Relaxed structures: amorphous SiO2/HfO2 with an oxide layer of 75% Ge and 25% W

Each slab has the added oxide between SiO2 below and HfO2 above. Learned potentials melted, quenched and relaxed it. DFT then relaxed only its middle, for up to 12 steps.

A slab (Ge6Hf24O114Si24W2), relaxed in r2SCAN:
170
Lattice="10.5 0 0 0 10.5 0 0 0 30" pbc="T T F"
O 3.78 10.468 5.44
O 1.109 0.936 5.519
O 9.047 0.356 5.73
O 6.567 9.819 5.699
O 8.426 7.992 5.857
Si 2.573 0.771 6.2
Si 8.095 9.594 6.231
Si 10.237 1.318 6.354
O 10.096 2.97 6.364
O 6.473 6.124 6.356
Si 5.128 10.182 6.364
O 3.135 2.263 6.538
O 8.878 5.301 6.603
Si 7.968 6.648 6.713
O 5.051 3.951 6.884
O 5.435 1.147 7.046
O 4.681 8.892 7.25
Si 4.541 2.48 7.335
Si 9.962 4.317 7.327
Si 5.628 5.337 7.507
O 0.673 5.413 7.606
O 2.347 10.496 7.636
O 8.275 9.634 7.844
O 10.433 0.871 7.909
O 2.32 7.533 8.024
O 4.578 6.407 8.114
O 7.896 7.128 8.282
Si 3.906 7.888 8.263
Si 0.96 6.769 8.5
O 10.276 7.886 8.488
Si 1.273 0.52 8.74
O 6.603 4.826 8.705
O 9.624 3.639 8.773
Si 8.754 8.41 8.796
O 4.354 2.448 8.941
O 4.239 8.591 9.63
O 2.189 1.532 9.697
O 0.899 9.928 9.875
O 1.174 6.361 10.042
O 7.679 2.184 10.244
Si 8.954 3.232 10.184
Si 3.638 2.002 10.341
Si 6.825 5.012 10.316
O 8.131 8.634 10.302
O 8.366 4.649 10.723
O 6.576 6.517 10.798
O 5.046 1.388 10.985
O 10.169 2.65 11.084
O 5.907 3.893 11.066
Si 4.093 8.541 11.222
Si 6.367 2.327 11.264
Si 7.056 7.947 11.373
Si 1.476 9.82 11.411
Si 1.604 6.927 11.498
O 3.218 7.189 11.525
O 3.107 9.803 11.539
O 3.067 2.768 11.726
O 5.624 8.669 11.741
O 0.924 8.363 11.872
O 1.066 0.63 12.222
O 1.071 5.765 12.437
Si 0.092 1.901 12.457
O 6.875 1.972 12.752
O 7.845 7.866 12.763
O 9.317 1.242 13.14
Si 3.279 2.898 13.345
O 0.877 3.022 13.405
O 4.784 3.606 13.576
Si 7.845 1.198 13.788
Ge 0.962 4.765 13.817
O 4.383 6.701 13.777
O 7.413 10.154 13.912
O 2.765 4.418 14.035
Si 7.867 8.64 14.177
Ge 4.497 5.061 14.259
O 3.021 1.731 14.414
O 4.109 9.259 14.673
O 9.335 8.443 14.792
O 10.37 5.43 14.881
O 8.046 1.885 15.238
W 4.863 7.863 15.211
O 6.697 8.013 15.155
O 5.517 1.321 15.621
O 5.355 5.298 15.654
Ge 3.832 1.585 16.005
O 0.975 9.602 16.037
W 10.122 8.715 16.53
Ge 6.925 1.741 16.559
O 3.848 3.299 16.711
Ge 10.032 5.709 16.717
O 0.754 7.046 16.754
O 4.1 7.461 16.772
O 8.894 10.049 16.92
O 3.263 0.351 16.993
O 9.538 4.067 16.97
O 8.782 6.962 17.019
O 6.852 3.438 17.124
Ge 5.323 4.245 17.103
O 7.08 1.103 18.15
O 4.89 5.02 18.569
O 10.045 8.757 18.665
O 2.164 8.892 18.745
O 2.027 1.956 18.795
O 2.373 5.356 18.829
O 9.623 1.847 18.887
O 4.594 1.917 18.874
Hf 8.794 3.78 18.89
O 7.516 5.403 18.855
O 10.085 5.538 18.851
Hf 3.332 7.26 18.92
O 7.45 8.754 18.863
O 4.651 8.944 18.883
Hf 8.619 10.473 18.931
Hf 3.298 0.136 19.005
Hf 3.238 3.522 19.23
Hf 8.577 7.109 19.168
O 7.12 3.399 20.203
Hf 5.959 1.758 20.32
Hf 0.641 1.85 20.281
Hf 6.081 5.289 20.335
Hf 6.022 8.849 20.315
Hf 0.796 8.881 20.318
Hf 0.887 5.429 20.363
O 7.156 0.144 20.478
O 1.858 0.151 20.517
O 4.594 6.95 20.572
O 1.945 7.176 20.553
O 9.856 0.01 20.704
O 1.848 3.6 20.672
O 9.857 3.718 20.691
O 7.104 7.059 20.672
O 4.585 0.118 20.789
O 4.589 3.668 20.803
O 9.882 7.17 20.8
O 0.49 1.858 22.425
O 5.743 1.858 22.431
O 0.493 5.354 22.423
O 5.742 5.359 22.431
O 0.492 8.855 22.425
O 5.745 8.855 22.429
O 3.217 1.86 22.627
O 8.463 1.859 22.619
O 3.215 5.361 22.625
O 8.465 5.362 22.618
O 3.215 8.862 22.627
O 8.467 8.859 22.619
Hf 4.331 0.111 22.918
Hf 9.58 0.111 22.907
Hf 4.331 3.612 22.916
Hf 9.58 3.61 22.905
Hf 4.329 7.112 22.917
Hf 9.581 7.11 22.906
Hf 1.744 1.859 24.011
Hf 6.997 1.857 24.013
Hf 1.743 5.357 24.012
Hf 6.998 5.36 24.012
Hf 1.742 8.859 24.013
Hf 6.999 8.856 24.013
O 0.451 0.109 24.38
O 2.891 0.11 24.442
O 5.705 0.109 24.388
O 8.146 0.108 24.434
O 0.45 3.61 24.379
O 2.892 3.61 24.439
O 5.704 3.612 24.388
O 8.144 3.61 24.431
O 0.45 7.11 24.38
O 2.889 7.11 24.44
O 5.703 7.114 24.387
O 8.146 7.108 24.436

A slab (Ge6Hf24O114Si24W2), relaxed in r2SCAN:
170
Lattice="10.5 0 0 0 10.5 0 0 0 30" pbc="T T F"
O 0.8 4.905 5.446
O 2.121 7.28 5.43
O 3.674 9.359 5.735
O 4.831 1.484 5.84
O 0.813 2.128 5.792
O 10.127 7.461 5.801
O 3.021 3.514 5.907
Si 0.868 6.426 6.014
O 6.137 9.443 6.071
Si 1.425 3.586 6.195
O 0.05 10.174 6.204
Si 4.831 10.38 6.314
Si 3.241 7.932 6.402
Si 4.372 2.923 6.595
O 5.405 4.219 6.58
O 4.287 6.705 6.587
O 6.742 6.724 6.823
Si 9.913 8.779 6.755
Si 0.687 0.964 6.941
O 8.355 8.876 6.985
Si 6.857 8.357 7.067
Si 5.452 5.758 7.193
O 1.055 6.288 7.633
O 2.126 0.716 7.684
O 1.073 3.748 7.77
O 2.691 8.242 7.92
O 4.603 10.493 7.906
O 4.023 2.496 8.139
O 10.264 1.556 8.165
O 0.096 8.623 8.217
Si 3.498 0.993 8.536
Si 1.317 7.613 8.523
O 6.269 8.581 8.553
O 5.309 5.519 8.8
Si 0.381 2.865 8.924
O 9.635 3.767 9.454
O 7.668 5.466 10.031
O 3.414 0.815 10.129
O 1.556 7.391 10.084
O 1.323 2.55 10.18
Si 6.06 5.649 10.204
Si 6.193 8.557 10.162
Si 8.728 4.378 10.614
O 5.244 9.692 10.716
O 5.708 7.117 10.76
O 7.647 8.815 10.759
O 7.795 3.171 11.207
O 5.528 4.479 11.221
Si 4.489 0.47 11.308
O 5.517 1.741 11.406
O 9.988 8.256 11.354
Si 1.056 7.994 11.498
Si 6.271 3.105 11.723
O 9.667 5.162 11.694
Si 1.285 2.658 11.808
Si 8.72 9.046 11.897
O 1.774 9.353 11.948
O 8.989 0.12 12.027
O 1.583 4.214 12.209
O 10.259 2.384 12.343
O 2.283 1.686 12.522
Si 0.507 5.335 12.579
O 1.204 6.776 12.553
O 4.003 10.478 12.782
Si 9.651 1.098 13.128
O 6.319 3.306 13.356
O 8.328 8.509 13.397
O 7.441 5.809 13.464
W 2.225 10.372 13.522
O 0.393 0.3 13.834
Ge 6.077 4.897 14.04
O 8.514 1.545 14.161
O 0.044 5.208 14.171
O 4.433 5.403 14.44
Ge 7.791 7.257 14.431
O 2.375 9.002 14.527
O 2.781 1.012 15.196
O 5.363 1.609 15.206
O 6.277 7.436 15.216
Hf 7.213 2.241 15.437
Si 4.242 0.685 15.847
O 6.28 4.319 15.767
W 10.311 4.51 15.836
O 8.945 6.916 15.775
O 0.988 3.209 15.901
O 8.757 3.735 15.93
O 4.692 9.65 15.956
Ge 4.675 5.062 16.188
O 7.48 1.043 16.873
Hf 5.582 8.249 16.905
O 3.662 4.045 17.106
Hf 2.087 2.114 17.326
O 0.211 5.426 17.315
O 4.573 6.453 17.299
Si 8.418 7.287 17.311
O 7.528 8.624 17.336
O 3.852 1.081 17.411
O 0.6 0.935 17.671
O 7.456 6.048 17.76
O 9.591 7.472 18.459
O 8.865 2.517 18.663
Hf 7.844 0.904 18.799
O 2.132 3.607 18.822
O 5.287 9.104 18.801
Hf 3.632 5.157 19.034
O 1.876 9.244 19.032
O 5.839 1.371 19.095
Ge 0.109 6.06 19.126
O 1.891 6.301 19.118
O 5.785 4.495 19.168
O 9.383 10.073 19.212
Ge 0.657 0.174 19.33
Hf 4.152 0.321 19.392
O 2.315 1.143 19.352
Ge 7.364 5.405 19.447
O 9.203 5.003 19.471
O 4.06 6.938 20.191
O 7.298 7.002 20.25
O 0.279 1.64 20.472
Hf 9.302 3.112 20.509
Hf 2.134 7.988 20.494
Hf 9.146 8.506 20.5
Hf 2.132 2.747 20.643
Hf 5.841 2.829 20.559
Hf 5.631 8.186 20.582
O 0.185 7.054 20.657
O 7.613 1.828 20.759
O 4.103 1.758 20.86
O 3.748 4.276 20.868
O 0.558 4.147 21.045
O 7.429 4.343 20.995
O 7.359 9.434 20.971
O 0.461 9.525 21.036
O 3.93 9.458 21.003
O 2.182 3.12 22.652
O 5.679 3.122 22.654
O 9.181 3.117 22.656
O 2.182 8.369 22.668
O 5.68 8.37 22.668
O 9.181 8.366 22.667
O 2.182 0.395 22.855
O 5.684 0.395 22.858
O 9.182 0.389 22.86
O 2.181 5.647 22.853
O 5.687 5.647 22.858
O 9.184 5.645 22.854
Hf 0.432 4.532 23.138
Hf 3.933 4.535 23.138
Hf 7.434 4.532 23.141
Hf 0.433 9.78 23.151
Hf 3.932 9.782 23.151
Hf 7.431 9.78 23.154
Hf 2.183 1.871 24.237
Hf 5.683 1.87 24.239
Hf 9.183 1.866 24.24
Hf 2.183 7.114 24.247
Hf 5.684 7.116 24.249
Hf 9.184 7.113 24.247
O 0.435 3.161 24.609
O 3.929 3.163 24.609
O 7.428 3.159 24.611
O 0.433 8.408 24.623
O 3.931 8.408 24.623
O 7.428 8.407 24.625
O 0.433 0.722 24.67
O 3.933 0.724 24.668
O 7.433 0.721 24.673
O 0.432 5.967 24.669
O 3.932 5.968 24.667
O 7.438 5.966 24.672

A slab (Ge6Hf24O114Si24W2), relaxed in r2SCAN:
170
Lattice="10.5 0 0 0 10.5 0 0 0 29" pbc="T T F"
O 8.537 1.519 5.048
O 7.318 6.586 5.15
O 7.627 9.33 5.084
O 8.149 4.062 5.323
O 9.685 7.836 5.28
O 0.241 3.421 5.391
O 1.026 5.926 5.554
Si 9.214 2.897 5.707
O 5.529 4.662 5.695
Si 8.112 7.9 5.714
Si 7.677 0.293 5.779
O 2.837 4.144 5.942
Si 7.079 5.138 5.884
Si 0.442 7.311 6.133
O 6.146 0.677 6.212
Si 1.261 4.443 6.192
O 1.574 8.473 6.399
Si 4.309 4.074 6.62
O 4.557 2.524 6.933
O 8.451 0.153 7.196
O 9.367 2.627 7.305
O 7.882 7.853 7.335
Si 5.653 1.527 7.531
O 7.405 5.312 7.476
O 10.353 6.924 7.583
O 3.285 7.091 7.696
O 0.984 4.418 7.811
Si 2.449 8.462 7.782
Si 8.473 1.536 8.065
O 7.002 2.208 8.135
O 4.376 4.827 8.055
O 3.362 9.729 8.13
Si 7.291 6.694 8.324
O 5.745 7.101 8.473
Si 4.351 6.326 8.631
O 5.296 0.615 8.789
Si 0.017 7.731 9.034
O 1.516 8.295 9.077
O 1.912 2.487 9.318
Si 1.051 3.866 9.314
O 9.594 9.044 9.345
Si 4.184 10.196 9.441
O 8.979 1.125 9.524
O 7.984 6.763 9.722
O 1.828 5.048 10.108
O 10.203 3.567 10.204
O 4.089 6.128 10.241
Si 9.764 10.407 10.221
O 0.815 0.294 10.308
O 10.366 6.769 10.336
O 4.791 8.948 10.255
O 3.355 0.588 10.48
Si 1.963 1.38 10.506
Si 8.897 6.632 11.033
O 6.043 4.137 11.117
O 6.167 6.92 11.464
O 8.687 5.163 11.605
Si 5.583 8.446 11.557
Si 9.779 3.994 11.736
Si 1.906 5.348 11.68
W 5.096 5.392 11.725
O 9.229 10.254 11.73
O 1.804 2.134 11.925
O 6.785 9.446 11.884
O 3.263 4.413 12.158
O 8.741 7.733 12.18
O 2.204 6.821 12.267
O 0.633 4.659 12.398
Si 8.268 9.243 12.533
O 9.147 2.903 12.734
O 4.566 8.316 12.802
Ge 2.784 2.897 13.137
O 4.087 1.746 13.454
O 5.296 5.408 13.505
O 1.104 9.123 13.538
Ge 1.838 7.561 13.84
O 0.245 1.321 14.051
O 8.021 5.692 14.143
O 8.228 9.52 14.104
Ge 9.486 2.487 14.417
Si 4.707 8.296 14.422
O 2.101 3.451 14.566
O 0.905 6.432 14.715
O 5.08 9.842 14.789
Ge 0.873 10.377 14.757
Ge 4.002 0.708 14.861
O 3.227 7.846 14.89
O 5.829 7.344 15.087
W 6.686 5.623 15.168
O 8.15 1.631 15.266
O 6.217 3.843 15.314
O 9.894 3.84 15.418
O 2.438 0.253 15.462
Hf 1.185 4.834 15.791
Hf 8.368 10.033 16.003
O 10.334 9.965 16.054
O 4.577 1.533 16.28
Hf 6.582 2.283 16.532
O 2.984 4.922 16.664
O 7.487 5.625 16.792
O 7.985 8.264 16.76
O 6.918 0.385 17.375
O 0.425 5.629 17.495
O 7.752 3.109 17.857
O 10.384 3.163 17.973
Hf 9.078 4.721 18.016
O 4.595 9.597 17.997
O 5.237 3.006 18.111
Hf 3.723 1.062 18.17
O 4.771 6.563 18.2
Si 8.566 8.22 18.257
Hf 3.704 4.527 18.383
O 9.333 9.652 18.394
O 2.081 0.113 18.584
O 2.695 2.718 18.637
O 9.229 6.812 18.629
Ge 3.918 8.103 18.626
O 2.236 7.808 18.792
O 7.27 8.305 19.299
Hf 0.756 6.501 19.416
Hf 6.398 10.269 19.419
Hf 0.485 10.065 19.532
Hf 0.924 3.127 19.56
Hf 6.598 3.114 19.624
O 7.554 4.94 19.56
O 2.182 4.99 19.579
Hf 6.254 6.463 19.666
O 4.815 1.056 19.886
O 7.414 1.315 19.917
O 10.152 4.754 20.016
O 10.43 1.356 20.116
O 5.062 4.761 20.073
O 4.885 8.204 20.127
O 10.48 8.243 20.207
O 0.903 3.018 21.729
O 6.15 3.023 21.708
O 0.901 6.523 21.731
O 6.148 6.527 21.71
O 0.903 10.025 21.73
O 6.148 10.034 21.706
O 3.621 3.026 21.912
O 8.876 3.02 21.916
O 3.619 6.527 21.908
O 8.876 6.524 21.919
O 3.619 10.027 21.91
O 8.875 10.023 21.914
Hf 4.738 1.277 22.191
Hf 9.993 1.272 22.211
Hf 4.737 4.777 22.191
Hf 9.99 4.772 22.213
Hf 4.736 8.278 22.189
Hf 9.991 8.275 22.213
Hf 2.158 3.023 23.31
Hf 7.398 3.021 23.297
Hf 2.158 6.524 23.311
Hf 7.399 6.525 23.297
Hf 2.158 10.024 23.311
Hf 7.399 10.025 23.295
O 0.862 1.276 23.688
O 3.307 1.273 23.728
O 6.106 1.281 23.667
O 8.548 1.271 23.729
O 0.861 4.774 23.687
O 3.305 4.776 23.726
O 6.105 4.779 23.665
O 8.545 4.771 23.728
O 0.862 8.276 23.688
O 3.306 8.274 23.727
O 6.106 8.284 23.66
O 8.546 8.275 23.73

A slab (Ge6Hf24O114Si24W2), relaxed in r2SCAN:
170
Lattice="10.5 0 0 0 10.5 0 0 0 30" pbc="T T F"
O 0.289 7.352 5.485
O 8.168 8.371 5.484
O 7.539 0.433 5.644
O 5.524 9.154 5.615
O 8.546 5.795 5.693
O 2.95 8.216 5.69
O 7.878 3.098 6.019
Si 9.219 7.242 6.018
Si 7.068 9.426 6.085
O 3.415 0.221 6.346
Si 4.06 9.236 6.345
O 9.895 1.526 6.412
O 10.325 4.081 6.39
Si 1.636 7.568 6.412
Si 8.265 1.59 6.521
O 1.94 2.366 6.539
Si 8.732 4.411 6.512
Si 0.412 2.685 6.955
O 2.099 6.208 7.185
Si 2.875 1.327 7.39
O 9.375 7.399 7.636
O 1.203 8.597 7.602
O 7.112 9.356 7.717
O 4.313 8.902 7.896
O 4.19 2.051 8.036
O 7.849 1.303 8.1
O 8.316 4.594 8.056
O 9.588 9.929 8.349
Si 10.303 8.498 8.399
O 1.874 0.763 8.58
O 0.317 2.795 8.584
O 5.764 4.244 8.585
O 3.12 4.274 8.61
Si 2.657 5.803 8.659
Si 8.041 10.284 8.685
Si 4.426 3.384 8.938
Si 7.193 4.703 9.143
O 3.954 6.67 9.115
Si 4.374 8.203 9.387
Si 1.017 1.753 9.598
O 7.225 6.25 9.569
O 1.503 5.944 9.794
O 10.425 8.175 9.961
O 7.638 10.173 10.248
O 3.291 8.977 10.317
O 5.658 8.014 10.427
O 10.258 1.333 10.544
O 4.675 3.026 10.496
O 7.263 3.797 10.5
O 2.093 2.392 10.631
Si 6.467 6.672 10.944
Si 5.817 3.869 11.269
O 5.408 5.455 11.324
Ge 1.602 5.992 11.531
Si 10.433 8.383 11.552
Si 2.887 8.657 11.864
Si 7.932 10.218 11.867
Si 9.774 2.076 11.96
O 9.399 3.668 12.046
O 1.317 9.116 11.982
O 7.574 6.608 12.136
O 0.039 6.765 12.065
O 2.868 7.031 12.115
O 9.118 9.102 12.114
Si 1.956 2.844 12.192
O 1.682 4.445 12.218
O 8.455 1.193 12.288
O 5.97 3.254 12.727
O 6.601 9.875 12.747
O 0.684 2.052 12.81
O 3.985 9.279 12.855
O 3.297 2.553 13.015
Hf 8.942 5.332 13.002
Si 5.266 9.849 13.695
O 4.837 0.819 14.197
Ge 6.081 4.147 14.209
O 9.771 0.328 14.412
Si 3.928 2.116 14.443
O 7.73 4.497 14.373
O 5.253 5.729 14.399
O 10.028 5.63 14.614
O 2.416 5.087 14.712
O 1.514 9.261 14.788
O 5.526 8.954 15.046
O 4.915 3.247 15.146
O 2.701 2.055 15.472
W 3.742 5.845 15.454
W 0.174 9.982 15.585
O 3.355 7.594 15.707
O 10.24 2.982 15.805
Ge 9.883 4.664 16.068
O 9.572 8.646 16.324
Ge 4.503 8.797 16.493
Hf 1.401 2.484 16.806
O 0.753 0.624 16.906
O 7.587 0.125 17.004
O 4.045 10.361 17.039
O 0.895 4.784 17.126
O 3.939 5.129 17.08
O 8.592 5.195 17.12
Ge 8.346 9.116 17.485
O 4.826 7.877 17.936
O 7.32 7.843 18.013
O 2.774 2.11 18.453
O 8.95 2.096 18.545
O 6.102 2.036 18.579
Ge 7.633 0.901 18.663
O 2.391 7.293 18.655
O 9.751 7.349 18.691
Hf 4.452 0.724 18.803
Hf 0.796 6.013 18.758
Hf 8.079 5.971 18.885
Hf 4.053 5.927 19.003
O 8.88 9.905 19.045
O 6.053 6.107 19.141
O 6.322 10.2 19.322
O 2.219 4.858 19.557
O 9.9 4.866 19.597
Hf 5.968 8.211 19.763
O 3.991 9.657 19.901
O 4.459 4.243 20.079
O 7.631 4.331 20.134
Hf 9.388 3.044 20.211
Hf 2.632 3.054 20.243
O 0.884 9.683 20.249
Hf 6.092 3.154 20.305
Hf 2.437 8.512 20.29
Hf 9.763 8.565 20.316
O 0.77 2.312 20.649
O 7.816 7.449 20.607
O 4.284 1.795 20.686
O 4.23 7.18 20.657
O 7.72 1.772 20.753
O 0.777 7.105 20.753
O 2.521 3.078 22.372
O 6.018 3.075 22.371
O 9.521 3.073 22.371
O 2.514 8.326 22.367
O 6.02 8.323 22.369
O 9.523 8.323 22.369
O 6.02 0.548 22.561
O 9.52 0.547 22.56
O 2.521 0.552 22.563
O 2.519 5.8 22.562
O 6.021 5.798 22.562
O 9.52 5.795 22.558
Hf 4.27 6.915 22.85
Hf 0.771 1.668 22.854
Hf 4.271 1.668 22.855
Hf 7.771 1.665 22.853
Hf 0.769 6.917 22.851
Hf 7.772 6.915 22.851
Hf 2.519 4.332 23.955
Hf 6.02 4.33 23.954
Hf 9.52 4.331 23.953
Hf 2.518 9.58 23.951
Hf 6.019 9.581 23.95
Hf 9.52 9.58 23.951
O 0.77 3.04 24.326
O 4.271 3.041 24.327
O 7.769 3.039 24.323
O 0.769 8.289 24.324
O 4.266 8.29 24.318
O 7.772 8.289 24.321
O 0.769 0.231 24.38
O 4.27 0.23 24.38
O 7.769 0.23 24.38
O 0.768 5.482 24.38
O 4.269 5.482 24.38
O 7.771 5.481 24.381

A slab (Ge6Hf24O114Si24W2), relaxed in r2SCAN:
170
Lattice="10.5 0 0 0 10.5 0 0 0 30" pbc="T T F"
O 8.62 4.161 5.414
O 5.714 4.137 5.606
O 0.747 5.16 5.572
O 2.702 7.331 5.699
O 5.277 7.773 5.885
O 3.892 2.138 6.034
O 7.341 6.293 6.023
Si 7.195 4.681 6.084
Si 10.064 4.243 6.233
O 3.81 9.864 6.211
O 3.202 4.806 6.322
Si 2.022 5.938 6.288
Si 4.367 3.67 6.456
Si 3.845 8.242 6.453
O 0.061 2.708 6.582
Si 6.628 7.547 6.739
O 7.486 8.92 6.671
O 9.301 0.423 6.852
Si 3.911 0.792 6.992
Si 8.727 9.537 7.503
O 7.202 4.192 7.622
O 9.757 8.275 7.585
Si 9.943 1.676 7.707
O 9.688 4.899 7.685
O 1.394 6.51 7.671
O 2.667 0.768 8.002
O 5.21 1.019 7.987
O 4.679 3.568 8.046
O 3.847 7.892 8.057
O 6.277 7.185 8.306
Si 0.535 7.675 8.392
Si 8.517 4.153 8.542
O 1.433 8.998 8.635
O 8.979 2.593 8.658
O 0.371 0.977 8.838
Si 1.675 0.043 9.039
Si 5.148 2.332 8.974
O 8.257 10.079 8.953
Si 4.896 7.31 9.164
O 4.704 5.738 9.648
O 6.581 2.429 9.737
O 0.073 7.108 9.849
O 8.209 4.928 9.902
O 4.154 2.612 10.287
O 3.478 5.254 10.292
O 5.038 8.422 10.294
O 2.008 0.036 10.624
Si 8.444 9.886 10.551
O 7.613 8.579 11.047
O 9.984 10 11.035
Si 7.18 2.087 11.209
Si 3.985 3.945 11.237
O 7.717 0.6 11.271
Si 8.641 4.623 11.435
Si 0.279 6.595 11.375
O 8.404 3.04 11.636
O 10.179 5.087 11.567
Si 6.067 8.458 11.55
Si 0.84 0.01 11.769
O 1.825 6.615 11.831
O 5.251 4.546 12.047
O 5.998 2.096 12.318
O 0.859 1.508 12.438
O 2.826 3.578 12.353
O 5.8 7.111 12.351
O 9.961 7.531 12.438
O 5.594 9.679 12.444
O 7.715 5.387 12.491
Si 6.157 5.631 12.859
O 1.099 9.496 12.998
Ge 5.278 0.728 13.082
O 3.544 0.872 13.07
Ge 2.328 2.103 13.171
Ge 2.606 6.488 13.459
Si 0.233 8.28 13.655
O 5.965 5.615 14.444
O 1.263 7.269 14.383
O 5.894 0.665 14.682
O 9.693 8.87 14.747
O 2.101 2.203 14.932
O 4.408 8.714 15.561
O 0.568 3.678 16.044
O 7.89 7.343 15.989
O 8.515 4.588 16.115
Si 8.968 8.495 16.143
Hf 6.711 5.734 16.265
Hf 5.113 10.454 16.286
O 6.101 3.84 16.524
O 3.827 1.364 16.677
O 8.132 9.816 16.672
W 1.981 2.547 16.78
O 9.238 2.049 16.965
O 2.294 7.449 17.026
Ge 3.969 7.894 17.024
O 3.268 3.698 17.157
W 9.687 3.94 17.255
O 10.085 8.252 17.312
O 6.455 1.152 17.377
O 4.99 6.53 17.424
Ge 8.17 0.829 17.523
Hf 5.104 2.766 17.642
O 1.544 1.127 17.877
O 9.914 5.554 18.075
Ge 0.972 7.677 18.142
O 4.539 9.275 18.059
O 1.028 3.51 18.346
O 7.212 5.876 18.36
O 8.665 3.559 19.005
O 8.519 0.59 19.242
O 5.095 4.047 19.212
O 1.455 9.095 19.178
O 4.877 1.134 19.496
Hf 5.616 6.285 19.51
O 1.363 6.607 19.507
O 6.53 8.163 19.715
Hf 8.679 5.71 19.765
Hf 1.402 0.69 19.936
O 9.256 7.556 20.002
Hf 5.031 9.618 20.055
O 4.019 7.614 20.162
Hf 1.447 3.929 20.321
O 2.684 2.229 20.369
Hf 8.419 9.245 20.411
O 0.154 2.168 20.535
Hf 8.575 2.367 20.587
Hf 4.731 2.773 20.669
Hf 2.19 7.98 20.719
O 6.7 2.456 20.934
O 3.163 4.824 20.94
O 10.2 4.867 20.926
O 6.884 5.474 20.873
O 3.043 10.015 20.879
O 10.243 10.149 20.947
O 6.736 10.245 21.012
O 1.482 3.677 22.536
O 4.981 3.682 22.533
O 8.489 3.677 22.535
O 1.486 8.926 22.543
O 4.985 8.93 22.541
O 8.494 8.925 22.544
O 1.481 0.954 22.738
O 4.983 0.956 22.733
O 8.486 0.952 22.737
O 1.484 6.205 22.736
O 4.985 6.208 22.728
O 8.486 6.205 22.733
Hf 3.235 5.094 23.017
Hf 6.734 5.095 23.016
Hf 10.235 5.092 23.021
Hf 3.232 10.342 23.026
Hf 6.733 10.343 23.025
Hf 10.235 10.34 23.029
Hf 1.482 2.431 24.123
Hf 4.982 2.432 24.117
Hf 8.483 2.429 24.122
Hf 1.485 7.677 24.128
Hf 4.987 7.678 24.123
Hf 8.488 7.676 24.127
O 3.233 1.286 24.548
O 6.731 1.285 24.546
O 3.232 3.727 24.492
O 6.731 3.725 24.487
O 10.233 3.725 24.497
O 3.239 6.532 24.545
O 6.735 6.532 24.544
O 10.234 6.53 24.549
O 3.234 8.974 24.5
O 6.736 8.974 24.497
O 10.238 8.972 24.506
O 10.232 1.284 24.552
